Relaxed structures from a DFT study of interstitial Ti in B4C (Cm)

They can include metastable forms and reference structures, such as a clean host or a free molecule. Learned potentials proposed many of the starting structures, and made any amorphous part.

A periodic cell (B96C24Ti, charge +1, net moment 1 μB), relaxed in r2SCAN with forces of up to 0.11 eV/Å left:
121
Lattice="-4.8622 0 8.8409 -8.7521 -5.594 -0.0004 8.7521 -5.594 0.0004" pbc="T T T"
B -0.003 -0.002 0.011
B 0.869 -9.753 0.53
B -3.51 -6.955 0.52
B 0.887 -7.036 0.47
B -3.506 -4.235 0.519
B 0.884 -4.153 0.471
B 0.871 -1.437 0.529
B 5.26 -6.967 0.556
B 5.263 -4.224 0.555
B -2.001 -7.492 1.32
B -0.576 -6.532 1.3
B 2.386 -6.509 1.291
B -6.371 -4.695 1.349
B -0.576 -4.657 1.299
B 2.387 -4.685 1.289
B -2.002 -3.7 1.322
B -0.573 -10.277 1.438
B -1.986 -9.282 1.357
B -4.949 -7.492 1.424
B 3.81 -7.488 1.424
B -6.371 -6.5 1.351
B -4.948 -3.698 1.427
B 3.811 -3.699 1.429
B -1.986 -1.912 1.355
B -0.573 -0.91 1.441
B 0.934 -7 2.222
B 0.932 -4.189 2.224
B -3.414 -9.8 2.286
B 0.941 -9.759 2.276
B -3.443 -6.967 2.263
B -3.442 -4.221 2.262
B -3.415 -1.389 2.286
B 0.941 -1.429 2.275
B -0.234 -5.593 2.665
B 1.925 -5.593 2.673
B -2.547 -8.369 2.803
B -6.95 -5.594 2.797
B -2.547 -2.818 2.802
B -4.349 -8.389 2.9
B -8.733 -5.595 2.91
B -4.351 -2.8 2.899
C 1.062 -8.36 3.089
C -3.432 -5.594 3.06
C 5.519 -5.595 3.085
C 1.061 -2.83 3.091
B -4.756 -5.591 3.543
B 4.183 -5.592 3.529
B -0.283 -8.41 3.569
B -0.286 -2.776 3.568
C -1.039 -5.593 3.962
C 2.862 -5.594 4.045
C -1.601 -8.385 4.1
C -6.05 -5.594 4.116
C -1.604 -2.801 4.101
C -5.079 -8.385 4.386
B 1.931 -8.382 4.422
B -11.153 -5.596 4.424
C -9.434 -5.593 4.405
B -2.541 -5.595 4.359
C -5.079 -2.8 4.387
B 1.931 -2.807 4.422
Ti 0.865 -5.603 4.597
B -5.943 -6.962 4.947
B -1.442 -6.963 4.903
B 2.876 -6.97 4.948
B -5.941 -4.226 4.946
B -1.446 -4.223 4.907
B 2.881 -4.216 4.947
B -1.547 -9.746 4.955
B -1.545 -1.443 4.955
B -4.392 -9.288 5.775
B -4.409 -7.491 5.755
B -8.792 -6.498 5.775
B -2.992 -6.495 5.837
B -8.792 -4.694 5.773
B -2.991 -4.69 5.834
B -4.41 -3.7 5.755
B -4.392 -1.902 5.775
B -2.984 -10.281 5.853
B -7.371 -7.488 5.858
B 1.418 -7.495 5.945
B -7.372 -3.697 5.859
B 1.416 -3.688 5.948
B -2.984 -0.903 5.857
B -0.04 -6.572 6.094
B -0.039 -4.609 6.089
B -5.811 -9.811 6.713
B -1.477 -9.769 6.7
B -5.85 -6.971 6.683
B -1.504 -7.017 6.73
B -5.851 -4.214 6.681
B -1.503 -4.167 6.731
B -5.814 -1.375 6.715
B -1.476 -1.418 6.698
B -4.956 -8.383 7.208
B -9.354 -5.593 7.217
B -4.957 -2.803 7.207
B -11.154 -5.594 7.331
B -2.443 -5.592 7.314
B -6.743 -8.386 7.352
B -0.672 -5.591 7.376
B -6.744 -2.801 7.352
C -1.354 -8.407 7.529
C -5.742 -5.594 7.473
C 3.01 -5.592 7.534
C -1.357 -2.777 7.531
B -2.691 -8.418 7.995
B -7.075 -5.593 7.99
B 1.669 -5.594 8.048
B -2.695 -2.77 7.994
C -4.026 -8.406 8.493
C -8.41 -5.595 8.505
C -4.029 -2.782 8.493
C 0.34 -5.595 8.591
C -7.501 -8.393 8.82
C -11.883 -5.594 8.822
B -4.853 -5.596 8.764
C -3.151 -5.593 8.766
B -9.23 -2.799 8.836
C -7.501 -2.794 8.821
B -0.478 -2.801 8.838

A periodic cell (B96C24Ti, charge +4), relaxed in HSE06:
121
Lattice="-4.8622 0 8.8409 -8.7521 -5.594 -0.0004 8.7521 -5.594 0.0004" pbc="T T T"
B 0.876 -9.744 0.504
B -3.505 -6.964 0.498
B 0.878 -7.042 0.502
B 5.188 -6.927 0.491
B -3.561 -4.261 0.49
B 0.907 -4.175 0.505
B 5.25 -4.227 0.498
B 0.909 -1.423 0.506
B -1.998 -9.291 1.317
B -1.997 -7.498 1.313
B -6.332 -6.468 1.315
B 2.374 -6.514 1.325
B -6.378 -4.679 1.323
B 2.42 -4.724 1.315
B -2.111 -3.729 1.272
B -2.112 -1.871 1.271
B -0.568 -10.256 1.416
B -4.935 -7.484 1.415
B 3.782 -7.488 1.422
B -0.569 -6.527 1.415
B -0.557 -4.762 1.398
B -4.971 -3.699 1.422
B 3.816 -3.705 1.417
B -0.56 -0.832 1.404
B -3.422 -6.973 2.245
B 5.33 -4.216 2.246
B 0.946 -9.747 2.262
B -7.686 -6.973 2.293
B 0.945 -7.036 2.26
B 5.277 -6.945 2.265
B -3.475 -4.243 2.263
B 1.058 -4.219 2.292
Ti -0.526 -2.798 2.311
B -2.541 -8.391 2.764
B -6.903 -5.555 2.791
B 1.848 -5.634 2.79
B -2.62 -2.797 2.824
B -4.322 -8.391 2.885
B -8.725 -5.568 2.916
B 0.028 -5.623 2.913
B -4.386 -2.799 2.913
C 1.076 -8.392 3.088
C -3.297 -5.602 3.07
C 5.455 -5.587 3.073
C 1.175 -2.799 3.165
B -0.268 -8.391 3.58
B -4.635 -5.598 3.562
B 4.116 -5.589 3.563
C -1.614 -8.391 4.064
C -5.972 -5.58 4.077
C 2.778 -5.607 4.076
C -1.512 -2.797 4.102
B -6.649 -8.392 4.393
C -4.996 -8.388 4.398
B 1.944 -8.392 4.41
C -9.47 -5.574 4.378
B -2.448 -5.607 4.397
C -0.719 -5.613 4.376
B 6.305 -5.584 4.398
C -5.085 -2.796 4.402
B 0.125 -2.802 4.489
B -1.568 -9.745 4.926
B -1.565 -7.037 4.924
B 2.819 -6.962 4.941
B -5.896 -6.926 4.931
B 2.853 -4.263 4.93
B -5.933 -4.225 4.94
B -1.599 -4.178 4.93
B -1.594 -1.416 4.93
B -8.849 -6.493 5.696
B -0.048 -6.502 5.739
B -8.801 -4.689 5.738
B -0.1 -4.698 5.69
B -3.003 -10.283 5.841
B -4.421 -9.301 5.757
B -7.377 -7.498 5.785
B -4.419 -7.486 5.758
B 1.372 -7.48 5.835
B -3.002 -6.499 5.843
B -3.024 -4.69 5.841
B -7.381 -3.704 5.837
B -4.436 -3.698 5.766
B 1.376 -3.683 5.786
B -4.435 -1.9 5.764
B -3.022 -0.904 5.843
B -1.481 -9.767 6.673
B -5.861 -6.956 6.685
B -1.477 -7.014 6.671
B 2.882 -6.97 6.687
B -5.871 -4.216 6.685
B -1.508 -4.17 6.678
B 2.889 -4.232 6.683
B -1.508 -1.423 6.678
B -5.015 -8.392 7.203
B -9.362 -5.607 7.187
B -0.607 -5.578 7.184
B -4.999 -2.796 7.213
B -6.809 -8.391 7.305
B -11.156 -5.595 7.305
B -2.403 -5.593 7.304
B -6.799 -2.796 7.304
C -1.371 -8.389 7.49
C -5.737 -5.591 7.507
C 3.018 -5.595 7.507
C -1.362 -2.797 7.49
B -2.723 -8.39 7.953
B -7.088 -5.595 7.968
B 1.667 -5.593 7.969
B -2.707 -2.797 7.974
C -4.06 -8.393 8.481
C -8.429 -5.607 8.474
C 0.325 -5.582 8.475
C -4.048 -2.798 8.514
B -4.844 -11.173 8.807
C -7.521 -8.391 8.789
B -0.521 -8.392 8.812
C -11.871 -5.584 8.801
B -4.844 -5.613 8.807
C -3.117 -5.605 8.8
C -7.571 -2.797 8.769
B -0.495 -2.799 8.819

A periodic cell (B96C24Ti, charge +3, net moment 1 μB), relaxed in HSE06:
121
Lattice="-4.8622 0 8.8409 -8.7521 -5.594 -0.0004 8.7521 -5.594 0.0004" pbc="T T T"
B 4.368 -8.386 0.002
B -0.003 -5.582 0.01
B -0.004 -0.005 0.012
B 0.855 -9.751 0.536
B 0.858 -7.023 0.533
B 5.233 -6.952 0.523
B -3.514 -6.943 0.508
B -3.517 -4.224 0.522
B 0.867 -4.153 0.533
B 5.241 -4.235 0.507
B 0.869 -1.432 0.532
B -2.007 -9.29 1.331
B -2.007 -7.486 1.329
B -6.382 -6.492 1.347
B -6.386 -4.694 1.349
B 2.369 -4.688 1.345
B -2.02 -3.692 1.341
B -2.02 -1.895 1.339
B -0.583 -10.274 1.437
B -4.961 -7.477 1.416
B 3.79 -7.475 1.432
B -0.583 -6.497 1.436
B 2.367 -6.487 1.35
B -0.586 -4.67 1.444
B -4.963 -3.701 1.433
B 3.792 -3.7 1.418
B -0.585 -0.914 1.449
B 5.309 -4.211 2.249
B 0.938 -9.753 2.276
B -3.445 -6.966 2.25
B 0.939 -7.018 2.274
B 5.301 -6.956 2.268
B -3.452 -4.221 2.266
B 0.928 -4.173 2.289
B 0.928 -1.41 2.29
B -2.569 -8.386 2.768
B -6.947 -5.584 2.804
B 1.805 -5.592 2.803
B -2.608 -2.791 2.778
B -4.352 -8.386 2.883
B -8.74 -5.561 2.906
B 0.012 -5.617 2.902
B -4.38 -2.792 2.907
C 1.076 -8.385 3.102
C -3.312 -5.602 3.074
C 5.441 -5.575 3.076
C 1.101 -2.793 3.144
B -0.318 -2.779 3.242
B -0.279 -8.386 3.541
B -4.66 -5.566 3.532
B 4.092 -5.61 3.53
C -1.598 -2.788 4.023
C -1.623 -8.386 4.054
C -5.984 -5.578 4.081
C 2.767 -5.598 4.079
B -2.479 -11.128 4.402
B -6.754 -8.387 4.42
C -5.043 -8.385 4.393
B 1.944 -8.386 4.42
C -0.726 -5.66 4.371
B -2.478 -5.644 4.399
C -9.477 -5.514 4.375
C -5.086 -2.791 4.4
B -1.576 -9.713 4.927
B -1.574 -7.057 4.924
B 2.815 -6.952 4.949
B -5.855 -6.934 4.928
B -5.936 -4.225 4.948
B -1.628 -4.24 4.86
B 2.899 -4.245 4.928
B -1.625 -1.342 4.863
B -8.792 -6.309 5.734
B -0.038 -4.869 5.727
Ti -0.268 -2.794 5.676
B -3 -10.241 5.849
B -4.394 -9.273 5.764
B -4.393 -7.501 5.763
B -0.066 -6.569 5.774
B -3 -6.528 5.849
B -3.038 -4.716 5.836
B -8.818 -4.61 5.773
B -4.435 -3.692 5.763
B -4.434 -1.893 5.762
B -3.038 -0.864 5.84
B 1.386 -7.489 5.859
B -7.23 -7.362 5.862
B 1.524 -3.814 5.862
B -7.367 -3.685 5.86
B -5.795 -9.831 6.706
B -1.511 -9.727 6.701
B -1.51 -7.041 6.697
B 2.892 -6.964 6.701
B -10.297 -6.932 6.706
B -5.796 -6.941 6.708
B -5.86 -4.211 6.699
B -1.548 -4.241 6.704
B -4.958 -8.385 7.221
B -0.625 -5.645 7.222
B -9.377 -5.528 7.225
B -4.984 -2.791 7.215
B -6.752 -8.385 7.346
B -11.192 -5.556 7.333
B -2.44 -5.621 7.33
B -6.782 -2.791 7.336
C -1.375 -8.384 7.535
C -5.725 -5.581 7.529
C 3.029 -5.594 7.53
C -1.361 -2.79 7.486
B -2.709 -8.384 8.035
B -7.069 -5.557 8.018
B 1.682 -5.619 8.015
B -2.718 -2.792 7.98
C -4.052 -8.386 8.523
C -8.424 -5.578 8.492
C 0.328 -5.597 8.49
C -4.04 -2.791 8.515
B -9.236 -8.386 8.837
C -7.508 -8.385 8.809
C -11.901 -5.587 8.829
C -3.149 -5.589 8.827
C -7.519 -2.79 8.82

A periodic cell (B96C24Ti, charge +2), relaxed in HSE06:
121
Lattice="-4.8622 0 8.8409 -8.7521 -5.594 -0.0004 8.7521 -5.594 0.0004" pbc="T T T"
B -4.342 -8.389 0.005
B -0.005 -5.585 0.002
Ti -1.01 -2.917 0.127
B 0.86 -9.763 0.524
B -3.494 -6.951 0.536
B 0.865 -7.026 0.529
B 5.3 -6.992 0.5
B -3.412 -4.183 0.492
B 0.963 -4.18 0.533
B 5.262 -4.231 0.533
B 0.941 -1.423 0.522
B 2.384 -6.5 1.346
B -6.37 -4.701 1.337
B -0.577 -10.301 1.426
B -1.988 -9.294 1.351
B -4.93 -7.486 1.435
B -1.988 -7.49 1.352
B 3.795 -7.498 1.427
B -6.341 -6.493 1.358
B -0.57 -6.488 1.442
B 2.425 -4.709 1.364
B -4.954 -3.697 1.428
B 3.826 -3.7 1.438
B -0.508 -4.691 1.515
B -0.527 -0.932 1.468
B -2.017 -1.891 1.603
B -2.011 -3.746 1.658
B 0.939 -9.779 2.262
B -7.766 -7.025 2.289
B -3.424 -6.974 2.279
B 0.946 -7.013 2.268
B 5.306 -6.965 2.292
B -3.467 -4.225 2.308
B 1.001 -4.171 2.304
B 5.332 -4.213 2.276
B -2.546 -8.389 2.796
B -6.917 -5.594 2.79
B 1.849 -5.602 2.797
B -4.345 -8.391 2.914
B -8.71 -5.607 2.921
B 0.059 -5.594 2.938
B -4.39 -2.796 2.903
B -2.615 -2.799 2.952
C 1.061 -8.398 3.056
C -3.302 -5.608 3.105
C 5.456 -5.585 3.095
C 1.076 -2.798 3.115
B -0.274 -8.392 3.575
B -4.644 -5.629 3.576
B 4.119 -5.557 3.578
B -0.259 -2.793 3.648
C -1.609 -8.387 4.088
C -5.982 -5.602 4.077
C 2.782 -5.578 4.082
C -1.602 -2.793 4.16
B 1.951 -8.39 4.349
B -6.8 -8.387 4.434
C -5.074 -8.386 4.408
C -9.454 -5.596 4.397
B -2.423 -5.591 4.417
C -0.699 -5.587 4.404
C -5.095 -2.793 4.358
B -2.424 -0.001 4.413
B -1.567 -9.75 4.939
B -1.563 -7.028 4.941
B 2.825 -6.948 4.9
B -5.933 -4.233 4.902
B -5.936 -6.952 4.954
B -1.546 -4.167 4.972
B 2.818 -4.226 4.953
B -1.546 -1.421 4.97
B 1.364 -7.451 5.726
B -0.06 -6.489 5.742
B -8.814 -4.693 5.739
B -7.391 -3.721 5.735
B -4.419 -3.703 5.7
B -4.418 -1.884 5.699
B -3.005 -10.284 5.846
B -4.428 -9.288 5.773
B -4.426 -7.486 5.772
B -8.796 -6.48 5.771
B -2.995 -4.687 5.845
B -0.042 -4.703 5.772
B -2.995 -0.899 5.845
B -7.379 -7.475 5.86
B -3.002 -6.49 5.851
B 1.374 -3.7 5.863
B -1.497 -9.762 6.683
B -10.221 -6.999 6.7
B -5.865 -6.957 6.699
B -1.494 -7.013 6.684
B 2.882 -6.981 6.66
B -5.873 -4.192 6.656
B -1.469 -4.181 6.703
B 2.887 -4.218 6.695
B -7.063 -2.772 7.111
B -4.843 -2.788 7.09
B -5.003 -8.385 7.22
B -9.358 -5.572 7.219
B -0.602 -5.608 7.221
B -6.787 -8.387 7.336
B -11.157 -5.59 7.32
B -2.402 -5.594 7.324
C -1.463 -8.387 7.487
C 3.01 -5.617 7.504
C -5.743 -5.55 7.518
C -1.261 -2.791 7.496
B -2.596 -2.799 7.922
B -2.8 -8.388 7.956
B -7.097 -5.635 7.977
B 1.663 -5.557 7.983
C -7.814 -2.782 8.431
C -4.096 -8.39 8.536
C -8.414 -5.587 8.519
C 0.341 -5.595 8.522
C -3.912 -2.8 8.467
C -7.49 -8.388 8.831
B -0.586 -8.387 8.794
C -11.886 -5.589 8.808
C -3.128 -5.601 8.816
B 3.881 -5.603 8.829

A periodic cell (B96C24Ti, charge +1, net moment 1 μB), relaxed in HSE06:
121
Lattice="-4.8622 0 8.8409 -8.7521 -5.594 -0.0004 8.7521 -5.594 0.0004" pbc="T T T"
B -4.346 -8.392 0.005
B -0.012 -5.586 0.002
B -0.012 -0.01 0.001
Ti -1.081 -2.816 0.18
B 0.865 -9.761 0.526
B 0.867 -7.023 0.525
B 5.36 -7.02 0.488
B -3.492 -6.95 0.534
B -3.381 -4.164 0.485
B 0.932 -4.175 0.528
B 5.262 -4.237 0.534
B 0.934 -1.419 0.525
B 2.395 -6.497 1.336
B -6.357 -4.694 1.333
B -0.563 -10.287 1.438
B -1.988 -9.293 1.354
B -4.928 -7.485 1.434
B -1.988 -7.492 1.352
B 3.818 -7.491 1.414
B -6.341 -6.49 1.353
B -0.562 -6.495 1.439
B 2.412 -4.701 1.353
B -4.934 -3.696 1.416
B 3.824 -3.701 1.437
B -0.525 -4.702 1.526
B -0.528 -0.893 1.523
B -1.983 -3.768 1.68
B -1.983 -1.828 1.667
B 0.956 -9.77 2.261
B -7.759 -7.014 2.291
B -3.422 -6.972 2.278
B 0.955 -7.012 2.261
B 5.31 -6.966 2.308
B -3.448 -4.218 2.311
B 0.994 -4.173 2.295
B 5.331 -4.214 2.277
B -2.547 -8.39 2.796
B -6.902 -5.587 2.786
B 1.85 -5.6 2.787
B -4.346 -8.391 2.912
B -8.689 -5.589 2.931
B 0.063 -5.598 2.933
B -4.388 -2.796 2.895
B -2.616 -2.795 2.961
C 1.068 -8.391 3.052
C -3.296 -5.609 3.107
C 5.454 -5.576 3.107
C 1.066 -2.796 3.111
B -0.267 -8.39 3.568
B -4.635 -5.622 3.571
B 4.115 -5.566 3.571
B -0.278 -2.797 3.624
C -1.603 -8.39 4.085
C -5.973 -5.609 4.071
C 2.779 -5.578 4.072
C -1.606 -2.797 4.176
B 1.957 -8.392 4.342
C -5.099 -2.796 4.349
B -6.809 -8.391 4.432
C -5.078 -8.39 4.405
B -11.174 -5.596 4.417
C -9.449 -5.596 4.403
B -2.421 -5.593 4.417
C -0.696 -5.59 4.405
B -1.564 -9.753 4.94
B -5.938 -6.957 4.95
B -1.561 -7.029 4.939
B 2.829 -6.951 4.889
B -5.923 -4.236 4.888
B 2.816 -4.231 4.949
B -1.547 -4.171 4.978
B -1.545 -1.423 4.977
B 1.369 -7.454 5.72
B -0.06 -6.494 5.743
B -8.811 -4.695 5.74
B -7.383 -3.732 5.721
B -4.425 -3.709 5.711
B -4.424 -1.888 5.709
B -3.003 -10.287 5.846
B -4.43 -9.294 5.771
B -4.429 -7.492 5.769
B -8.797 -6.483 5.778
B -3.003 -6.494 5.847
B -2.997 -4.691 5.846
B -0.044 -4.708 5.776
B -2.996 -0.901 5.848
B -7.38 -7.48 5.859
B 1.372 -3.706 5.861
B 2.876 -6.981 6.639
B -5.875 -4.205 6.64
B -1.498 -9.764 6.683
B -10.223 -7.001 6.706
B -5.867 -6.962 6.696
B -1.497 -7.017 6.682
B -1.472 -4.186 6.708
B 2.885 -4.225 6.695
B -7.034 -2.792 7.083
B -4.891 -2.795 7.094
B -5.006 -8.39 7.218
B -9.355 -5.572 7.223
B -0.603 -5.614 7.224
B -6.789 -8.391 7.332
B -11.157 -5.59 7.321
B -2.406 -5.597 7.322
C -1.478 -8.389 7.48
C -5.742 -5.563 7.509
C 3.008 -5.624 7.51
C -1.29 -2.796 7.507
B -2.629 -2.801 7.946
B -2.807 -8.388 7.959
B -7.091 -5.614 7.987
B 1.66 -5.572 7.987
C -7.83 -2.796 8.39
C -4.102 -8.391 8.535
C -8.409 -5.588 8.521
C 0.341 -5.599 8.522
C -3.953 -2.797 8.464
C -7.493 -8.39 8.829
B -0.583 -8.39 8.775
C -11.888 -5.589 8.81
C -3.135 -5.598 8.812

A periodic cell (B96C24Ti), relaxed in HSE06:
121
Lattice="-4.8622 0 8.8409 -8.7521 -5.594 -0.0004 8.7521 -5.594 0.0004" pbc="T T T"
B -4.376 -8.373 0.032
C -2.651 -8.388 0.011
B -8.766 -5.598 0.041
C -7.041 -5.592 0.021
B -4.358 -2.807 0.009
C -2.636 -2.798 0.001
B 0.911 -7.048 0.437
B 5.257 -6.968 0.545
B -3.5 -4.236 0.549
B 0.838 -4.161 0.497
B 5.243 -4.232 0.542
B 0.851 -9.753 0.565
B -3.503 -6.947 0.555
B 0.851 -1.442 0.565
B -1.999 -7.525 1.346
B -0.555 -6.572 1.298
B 2.408 -6.522 1.268
B 2.387 -4.693 1.282
B -2.01 -9.31 1.375
B 3.817 -7.495 1.418
B -6.397 -6.494 1.385
B -6.408 -4.686 1.385
B -0.583 -4.717 1.395
B -4.959 -3.712 1.444
B -2.003 -3.7 1.377
B 3.8 -3.692 1.438
B -2 -1.904 1.375
B -0.587 -10.285 1.468
B -4.952 -7.467 1.461
B -0.585 -0.911 1.473
B 1.033 -7.097 2.154
B 0.976 -4.171 2.201
B 0.885 -9.74 2.339
B -3.427 -6.966 2.299
B 5.302 -6.97 2.287
B -3.441 -4.218 2.297
B 5.299 -4.22 2.29
B 0.914 -1.445 2.325
B -0.057 -5.84 2.714
B 1.869 -5.64 2.664
B -2.568 -8.409 2.826
B -6.957 -5.589 2.821
B -2.59 -2.78 2.833
B -4.36 -8.38 2.915
B -8.754 -5.596 2.945
B -4.379 -2.792 2.904
C 0.947 -8.344 3.118
C -3.272 -5.595 3.125
C 5.437 -5.597 3.123
C 0.999 -2.839 3.147
B -4.619 -5.572 3.598
B 4.089 -5.566 3.558
B -0.413 -7.882 3.685
B -0.385 -3.083 3.73
C -1.694 -8.501 4.14
C -0.666 -6.282 4.118
C -5.975 -5.57 4.089
C 2.744 -5.577 4.076
C -1.722 -2.69 4.143
Ti 0.74 -4.759 4.348
C -5.077 -8.362 4.415
B 1.877 -8.362 4.409
B -6.797 -8.34 4.446
C -9.471 -5.592 4.435
B -2.288 -5.622 4.381
C -5.109 -2.773 4.389
B 6.291 -5.592 4.465
B -5.956 -4.198 4.933
B -1.576 -9.795 4.958
B -1.71 -7.186 4.982
B 2.809 -6.961 4.954
B -5.93 -6.912 4.964
B 2.873 -4.182 4.985
B -1.497 -4.02 4.994
B -1.586 -1.391 4.973
B -0.054 -6.448 5.742
B -4.426 -3.679 5.735
B -4.405 -9.271 5.794
B -4.426 -7.463 5.781
B -8.825 -6.48 5.794
B -8.818 -4.691 5.785
B -2.956 -4.66 5.807
B -4.434 -1.882 5.775
B -3.003 -10.275 5.892
B 1.363 -7.466 5.888
B -7.367 -7.425 5.887
B -3.01 -6.467 5.878
B -7.398 -3.687 5.86
B -3.018 -0.885 5.9
B 1.42 -3.594 6.02
B -0.123 -4.52 6.07
B -5.824 -9.789 6.745
B -1.49 -9.761 6.716
B -10.258 -6.99 6.727
B -1.477 -7.01 6.701
B 2.885 -6.953 6.706
B -5.851 -6.937 6.708
B -5.863 -4.196 6.673
B -1.575 -4.118 6.798
B -4.961 -8.37 7.229
B -9.374 -5.582 7.243
B -4.993 -2.786 7.207
B -2.426 -5.587 7.325
B -0.665 -5.555 7.283
B -6.783 -2.793 7.338
B -6.746 -8.344 7.394
B -11.175 -5.579 7.37
C -1.323 -8.378 7.531
C -5.732 -5.563 7.492
C 3.012 -5.579 7.545
C -1.382 -2.734 7.595
B -2.666 -8.435 7.982
B -7.075 -5.565 7.991
B 1.665 -5.607 8.026
B -2.725 -2.759 8.036
C -4.009 -8.423 8.483
C -8.406 -5.593 8.525
C 0.323 -5.605 8.534
C -4.074 -2.79 8.513
B -4.858 -5.605 8.79
C -3.136 -5.596 8.777

A periodic cell (B96C24Ti, charge -1, net moment 1 μB), relaxed in HSE06:
121
Lattice="-4.8622 0 8.8409 -8.7521 -5.594 -0.0004 8.7521 -5.594 0.0004" pbc="T T T"
B -4.375 -8.375 0.032
C -2.649 -8.388 0.012
C -7.044 -5.594 0.022
B -4.361 -2.804 0.01
C -2.638 -2.795 0.002
B -0.017 -0.006 0.043
B 0.917 -7.044 0.433
B -3.501 -4.233 0.55
B 0.849 -4.161 0.496
B 5.244 -4.231 0.548
B 0.851 -9.754 0.564
B 5.257 -6.968 0.551
B -3.503 -6.95 0.557
B 0.851 -1.444 0.565
B -1.996 -7.522 1.348
B -0.551 -6.566 1.293
B 2.409 -6.512 1.267
B 2.382 -4.691 1.282
B -2.01 -9.307 1.379
B 3.816 -7.492 1.42
B -6.401 -6.499 1.389
B -6.41 -4.689 1.387
B -0.582 -4.717 1.373
B -4.96 -3.711 1.444
B -2.001 -3.701 1.371
B 3.798 -3.694 1.438
B -1.999 -1.908 1.377
B -0.588 -10.287 1.469
B -4.952 -7.471 1.46
B -0.585 -0.913 1.474
B 1.028 -7.09 2.145
B 0.959 -4.176 2.206
B 0.884 -9.74 2.339
B -3.429 -6.968 2.3
B 5.308 -6.974 2.29
B -3.44 -4.219 2.296
B 5.301 -4.219 2.294
B 0.906 -1.454 2.331
B -0.063 -5.813 2.697
B 1.868 -5.644 2.666
B -2.567 -8.408 2.833
B -6.959 -5.593 2.821
B -2.585 -2.784 2.839
B -4.364 -8.382 2.918
B -8.754 -5.598 2.947
B -4.378 -2.793 2.904
C 0.945 -8.342 3.11
C -3.28 -5.595 3.122
C 5.447 -5.599 3.123
C 0.978 -2.844 3.154
B -4.618 -5.578 3.615
B 4.101 -5.578 3.566
B -0.413 -7.866 3.683
B -0.401 -3.135 3.765
C -1.691 -8.501 4.146
C -0.658 -6.301 4.085
C -5.979 -5.571 4.093
C 2.763 -5.585 4.072
C -1.729 -2.684 4.154
Ti 0.772 -4.781 4.346
C -5.086 -8.366 4.414
B 1.871 -8.358 4.405
C -9.468 -5.591 4.439
B -2.282 -5.623 4.373
C -5.111 -2.774 4.39
B -2.458 -11.184 4.467
B -6.822 -8.345 4.453
B -5.96 -4.195 4.933
B -1.574 -9.793 4.96
B -1.702 -7.179 4.986
B 2.809 -6.96 4.952
B -5.932 -6.922 4.963
B 2.872 -4.192 4.989
B -1.484 -4.035 4.984
B -1.585 -1.389 4.977
B -0.059 -6.42 5.747
B -4.426 -3.678 5.735
B -4.404 -9.263 5.793
B -4.424 -7.457 5.782
B -8.823 -6.477 5.799
B -8.819 -4.688 5.788
B -2.959 -4.663 5.802
B -4.436 -1.88 5.776
B -3.003 -10.271 5.893
B 1.36 -7.453 5.885
B -7.366 -7.424 5.895
B -3.015 -6.456 5.868
B -7.401 -3.679 5.858
B -3.017 -0.882 5.902
B 1.413 -3.6 6.026
B -0.103 -4.547 6.077
B -5.816 -9.781 6.747
B -1.491 -9.758 6.719
B -10.257 -6.987 6.73
B -1.473 -7.005 6.691
B 2.883 -6.95 6.705
B -5.853 -6.934 6.703
B -5.867 -4.192 6.671
B -1.57 -4.116 6.782
B -4.954 -8.367 7.226
B -9.375 -5.58 7.246
B -4.994 -2.784 7.207
B -2.419 -5.582 7.325
B -0.672 -5.551 7.298
B -6.785 -2.788 7.336
B -6.744 -8.346 7.391
B -11.176 -5.577 7.372
C -1.321 -8.375 7.529
C -5.737 -5.559 7.486
C 3.008 -5.576 7.546
C -1.377 -2.733 7.592
B -2.666 -8.417 7.973
B -7.075 -5.568 7.992
B 1.654 -5.596 8.015
B -2.722 -2.782 8.024
C -4.004 -8.426 8.484
C -8.406 -5.593 8.527
C 0.321 -5.606 8.548
C -4.07 -2.789 8.508
B -4.854 -5.599 8.781
C -3.137 -5.596 8.767
